Relaxed crystal structures

FePtP4 (P21/c), relaxed in r2SCAN:
{"group": "P2_1/c", "cell": {"a": 5.785, "b": 5.694, "c": 5.767, "beta": 111.65}, "sites": [["Fe", "2a", 0, 0, 0], ["Pt", "2d", 0.5, 0, 0.5], ["P", "4e", 0.0728, 0.6334, 0.9019], ["P", "4e", 0.6065, 0.615, 0.424]]}

CaCu2SnP2 (P-3m1), relaxed in r2SCAN:
{"group": "P-3m1", "cell": {"a": 3.961, "c": 8.228}, "sites": [["Ca", "1a", 0, 0, 0], ["Sn", "1b", 0, 0, 0.5], ["Cu", "2d", "1/3", "2/3", 0.262], ["P", "2d", "1/3", "2/3", 0.7671]]}

ReAuP4 (C2/m), relaxed in r2SCAN:
{"group": "C2/m", "cell": {"a": 23.6, "b": 3.66, "c": 4.934, "beta": 86.91}, "sites": [["Re", "4i", 0.1991, 0, 0.0746], ["Au", "2a", 0, 0, 0], ["Au", "2d", 0, 0.5, 0.5], ["P", "4i", 0.2892, 0, 0.2344], ["P", "4i", 0.672, 0, 0.3656], ["P", "4i", 0.1011, 0, 0.8968], ["P", "4i", 0.5926, 0, 0.62]]}

ReAuP4 (C2/m), relaxed in r2SCAN:
{"group": "C2/m", "cell": {"a": 24.713, "b": 3.196, "c": 5.214, "beta": 91.74}, "sites": [["Re", "4i", 0.1836, 0, 0.1423], ["Au", "2a", 0, 0, 0], ["Au", "2d", 0, 0.5, 0.5], ["P", "4i", 0.2805, 0, 0.1719], ["P", "4i", 0.6694, 0, 0.4651], ["P", "4i", 0.0958, 0, 0.9424], ["P", "4i", 0.5898, 0, 0.6537]]}

ReAuP4 (C2/m), no spin, relaxed in r2SCAN:
{"group": "C2/m", "cell": {"a": 24.712, "b": 3.196, "c": 5.213, "beta": 91.75}, "sites": [["Re", "4i", 0.1836, 0, 0.1424], ["Au", "2a", 0, 0, 0], ["Au", "2d", 0, 0.5, 0.5], ["P", "4i", 0.2805, 0, 0.1718], ["P", "4i", 0.6694, 0, 0.4651], ["P", "4i", 0.0958, 0, 0.9425], ["P", "4i", 0.5898, 0, 0.6537]]}

MgZnP (P-3m1), relaxed in r2SCAN:
{"group": "P-3m1", "cell": {"a": 4.125, "c": 8.323}, "sites": [["Zn", "2c", 0, 0, 0.1418], ["P", "2d", "1/3", "2/3", 0.29], ["Mg", "2d", "1/3", "2/3", 0.6124]]}

RePCl (P21/c), relaxed in r2SCAN:
{"group": "P2_1/c", "cell": {"a": 6.667, "b": 5.879, "c": 6.388, "beta": 115.44}, "sites": [["Re", "4e", 0.2098, 0.021, 0.213], ["P", "4e", 0.0958, 0.1973, 0.8675], ["Cl", "4e", 0.391, 0.6657, 0.1153]]}

TcAgP4 (C2/m), relaxed in r2SCAN:
{"group": "C2/m", "cell": {"a": 25.021, "b": 3.168, "c": 5.198, "beta": 91.14}, "sites": [["Tc", "4i", 0.1845, 0, 0.1464], ["Ag", "2a", 0, 0, 0], ["Ag", "2d", 0, 0.5, 0.5], ["P", "4i", 0.2802, 0, 0.1694], ["P", "4i", 0.6704, 0, 0.4718], ["P", "4i", 0.0975, 0, 0.951], ["P", "4i", 0.5913, 0, 0.6608]]}
